Relaxed structures: Fm-3m Au(100) on F-43m AlSb(100)

9 cells of Au(100) on 4 of AlSb(100), with [01-1] along [01-1]; the film is strained by +0.0% and +0.0% in the plane and +0.0% along its normal. The learned potential PET-MAD placed the film on the substrate, for up to three pairs of terminations. DFT then relaxed up to 6 Å on each side of the interface, with the rest of the substrate held and the rest of the film rigid, and the same atoms of each slab alone.

The interface (Al32Au54Sb32), relaxed in r2SCAN+rVV10:
118
Lattice="0 8.7189 0 -8.7189 0 0 0 0 48" pbc="T T F"
Sb -6.259 0.012 6.716
Sb -2.444 0.012 6.71
Sb -6.804 4.372 6.71
Sb -1.899 4.371 6.716
Al -8.712 0.039 7.448
Al -4.352 4.399 7.448
Al -6.523 2.194 8.296
Al -2.176 2.189 8.296
Al -6.535 6.549 8.296
Al -2.163 6.553 8.296
Sb -8.709 2.143 9.888
Sb -4.35 2.217 9.894
Sb -4.349 6.503 9.888
Sb -8.709 6.577 9.894
Al -4.359 0 11.426
Al 0 0 11.426
Al -4.359 4.359 11.426
Al 0 4.359 11.426
Sb -6.539 0 12.967
Sb -2.18 0 12.967
Sb -6.539 4.359 12.967
Sb -2.18 4.359 12.967
Al -6.539 2.18 14.509
Al -2.18 2.18 14.509
Al -6.539 6.539 14.509
Al -2.18 6.539 14.509
Sb -4.359 2.18 16.05
Sb 0 2.18 16.05
Sb -4.359 6.539 16.05
Sb 0 6.539 16.05
Al -4.359 0 17.591
Al 0 0 17.591
Al -4.359 4.359 17.591
Al 0 4.359 17.591
Sb -6.539 0 19.133
Sb -2.18 0 19.133
Sb -6.539 4.359 19.133
Sb -2.18 4.359 19.133
Al -6.539 2.18 20.674
Al -2.18 2.18 20.674
Al -6.539 6.539 20.674
Al -2.18 6.539 20.674
Sb -4.359 2.18 22.215
Sb 0 2.18 22.215
Sb -4.359 6.539 22.215
Sb 0 6.539 22.215
Al -4.359 0 23.756
Al 0 0 23.756
Al -4.359 4.359 23.756
Al 0 4.359 23.756
Sb -6.53 4.35 25.247
Sb -6.535 0.014 25.308
Sb -2.199 0.043 25.344
Sb -2.186 4.362 25.314
Al -6.469 2.213 26.831
Al -6.429 6.513 26.785
Al -2.304 2.215 26.94
Al -2.241 6.56 26.862
Sb -8.658 6.568 28.248
Sb -8.707 2.413 28.278
Sb -4.371 5.869 28.349
Sb -4.457 2.05 28.609
Au -8.562 0.131 29.616
Al -4.017 8.227 29.589
Al -0.626 4.546 29.913
Au -5.999 0.445 30.857
Au -8.003 2.625 30.942
Au -5.21 3.356 30.861
Au -2.37 6.169 31.034
Au -5.271 6.332 30.952
Au -8.095 6.47 31.007
Au -2.25 0.312 31.105
Au -2.409 3.214 31.076
Au -6.784 4.637 32.778
Au -3.888 1.761 32.996
Au -0.868 4.687 32.965
Au -0.906 1.764 33.087
Au -3.916 4.721 33.053
Au -6.702 7.622 33.084
Au -3.824 7.615 33.083
Au -0.87 7.607 33.121
Au -6.725 1.787 33.181
Au -8.189 0.319 35.134
Au -5.261 0.34 35.124
Au -2.381 0.34 35.105
Au -8.214 3.266 35.1
Au -5.279 3.264 35.105
Au -2.394 3.256 35.062
Au -8.158 6.097 35.065
Au -5.302 6.137 35.103
Au -2.371 6.116 35.091
Au -6.738 1.784 37.141
Au -3.831 1.784 37.141
Au -0.925 1.784 37.141
Au -6.738 4.69 37.141
Au -3.831 4.69 37.141
Au -0.925 4.69 37.141
Au -6.738 7.596 37.141
Au -3.831 7.596 37.141
Au -0.925 7.596 37.141
Au -8.197 0.32 39.21
Au -5.29 0.32 39.21
Au -2.384 0.32 39.21
Au -8.197 3.226 39.21
Au -5.29 3.226 39.21
Au -2.384 3.226 39.21
Au -8.197 6.133 39.21
Au -5.29 6.133 39.21
Au -2.384 6.133 39.21
Au -6.742 1.774 41.249
Au -3.836 1.774 41.249
Au -0.929 1.774 41.249
Au -6.742 4.681 41.249
Au -3.836 4.681 41.249
Au -0.929 4.681 41.249
Au -6.742 7.587 41.249
Au -3.836 7.587 41.249
Au -0.929 7.587 41.249

The strained slab of Fm-3m Au(100) alone (Au54), relaxed in r2SCAN+rVV10:
54
Lattice="0 8.7189 0 -8.7189 0 0 0 0 24" pbc="T T F"
Au -8.193 0.324 6.967
Au -5.287 0.325 6.967
Au -2.38 0.324 6.967
Au -8.194 3.23 6.967
Au -5.287 3.231 6.967
Au -2.381 3.231 6.967
Au -8.193 6.137 6.967
Au -5.287 6.137 6.967
Au -2.381 6.137 6.967
Au -6.741 1.777 8.959
Au -3.835 1.777 8.959
Au -0.929 1.777 8.959
Au -6.742 4.684 8.959
Au -3.835 4.684 8.959
Au -0.929 4.684 8.959
Au -6.741 7.59 8.959
Au -3.835 7.59 8.959
Au -0.929 7.59 8.959
Au -8.196 0.324 10.991
Au -5.29 0.324 10.991
Au -2.384 0.324 10.991
Au -8.197 3.23 10.991
Au -5.29 3.23 10.991
Au -2.384 3.23 10.991
Au -8.197 6.136 10.991
Au -5.29 6.137 10.991
Au -2.384 6.136 10.991
Au -6.747 1.775 13.033
Au -3.84 1.775 13.033
Au -0.934 1.775 13.033
Au -6.747 4.681 13.033
Au -3.84 4.681 13.033
Au -0.934 4.681 13.033
Au -6.747 7.588 13.033
Au -3.84 7.588 13.033
Au -0.934 7.588 13.033
Au -8.206 0.311 15.102
Au -5.299 0.311 15.102
Au -2.393 0.311 15.102
Au -8.206 3.218 15.102
Au -5.299 3.218 15.102
Au -2.393 3.218 15.102
Au -8.206 6.124 15.102
Au -5.299 6.124 15.102
Au -2.393 6.124 15.102
Au -6.751 1.766 17.14
Au -3.844 1.766 17.14
Au -0.938 1.766 17.14
Au -6.751 4.672 17.14
Au -3.844 4.672 17.14
Au -0.938 4.672 17.14
Au -6.751 7.578 17.14
Au -3.844 7.578 17.14
Au -0.938 7.578 17.14

The interface (Al32Au54Sb32), relaxed in r2SCAN+rVV10:
118
Lattice="0 8.7189 0 -8.7189 0 0 0 0 50.4" pbc="T T F"
Sb -2.275 0.003 7.137
Sb -6.635 4.363 7.137
Al -2.163 1.557 9.145
Al -6.522 5.917 9.145
Al -6.527 2.814 9.151
Al -2.167 7.173 9.151
Sb -8.706 2.181 10.546
Sb -4.342 2.196 10.54
Sb -4.346 6.54 10.546
Sb -8.702 6.556 10.54
Al -8.699 0.006 12.103
Al -4.381 0.01 12.091
Al -4.339 4.366 12.103
Al -0.022 4.369 12.091
Sb -6.539 0 13.631
Sb -2.18 0 13.631
Sb -6.539 4.359 13.631
Sb -2.18 4.359 13.631
Al -6.539 2.18 15.172
Al -2.18 2.18 15.172
Al -6.539 6.539 15.172
Al -2.18 6.539 15.172
Sb -4.359 2.18 16.714
Sb 0 2.18 16.714
Sb -4.359 6.539 16.714
Sb 0 6.539 16.714
Al -4.359 0 18.255
Al 0 0 18.255
Al -4.359 4.359 18.255
Al 0 4.359 18.255
Sb -6.539 0 19.796
Sb -2.18 0 19.796
Sb -6.539 4.359 19.796
Sb -2.18 4.359 19.796
Al -6.539 2.18 21.337
Al -2.18 2.18 21.337
Al -6.539 6.539 21.337
Al -2.18 6.539 21.337
Sb -4.359 2.18 22.879
Sb 0 2.18 22.879
Sb -4.359 6.539 22.879
Sb 0 6.539 22.879
Al -4.359 0 24.42
Al 0 0 24.42
Al -4.359 4.359 24.42
Al 0 4.359 24.42
Sb -6.539 0 25.961
Sb -2.18 0 25.961
Sb -6.539 4.359 25.961
Sb -2.18 4.359 25.961
Al -6.595 2.161 27.478
Al -2.177 2.214 27.453
Al -2.227 6.515 27.533
Al -6.556 6.587 27.538
Sb -4.374 2.271 28.91
Sb -0.046 2.263 29.02
Sb -0.047 6.633 29.109
Sb -4.389 6.644 29.152
Al -0.717 0.229 30.642
Al -4.106 0.27 30.624
Al -4.624 4.322 30.589
Al -8.187 4.351 30.619
Sb -6.77 8.246 31.345
Sb -2.039 5.336 31.529
Au -6.361 3.907 32.257
Au -2.464 0.823 32.364
Au -5.31 1.26 32.785
Au -8.443 1.054 32.906
Au -3.569 3.556 32.866
Au -0.323 3.855 33.028
Au -6.083 6.625 33.267
Au -3.26 6.914 33.288
Au -0.282 6.873 33.266
Au -1.763 2.388 34.86
Au -7.419 2.53 34.959
Au -4.64 5.273 35.127
Au -4.653 8.342 35.131
Au -1.733 8.363 35.149
Au -4.603 2.454 35.157
Au -7.56 5.312 35.184
Au -1.744 5.285 35.155
Au -7.526 8.327 35.183
Au -0.276 1.076 37.129
Au -0.288 3.892 37.147
Au -6.102 1.039 37.156
Au -3.164 1.028 37.179
Au -6.096 3.928 37.186
Au -3.17 3.917 37.156
Au -6.087 6.833 37.17
Au -3.187 6.835 37.151
Au -0.295 6.843 37.166
Au -7.547 2.482 39.2
Au -4.641 2.482 39.2
Au -1.734 2.482 39.2
Au -7.547 5.388 39.2
Au -4.641 5.388 39.2
Au -1.734 5.388 39.2
Au -7.547 8.294 39.2
Au -4.641 8.294 39.2
Au -1.734 8.294 39.2
Au -6.1 1.018 41.269
Au -3.193 1.018 41.269
Au -0.287 1.018 41.269
Au -6.1 3.924 41.269
Au -3.193 3.924 41.269
Au -0.287 3.924 41.269
Au -6.1 6.83 41.269
Au -3.193 6.83 41.269
Au -0.287 6.83 41.269
Au -7.551 2.472 43.307
Au -4.645 2.472 43.307
Au -1.738 2.472 43.307
Au -7.551 5.378 43.307
Au -4.645 5.378 43.307
Au -1.738 5.378 43.307
Au -7.551 8.285 43.307
Au -4.645 8.285 43.307
Au -1.738 8.285 43.307
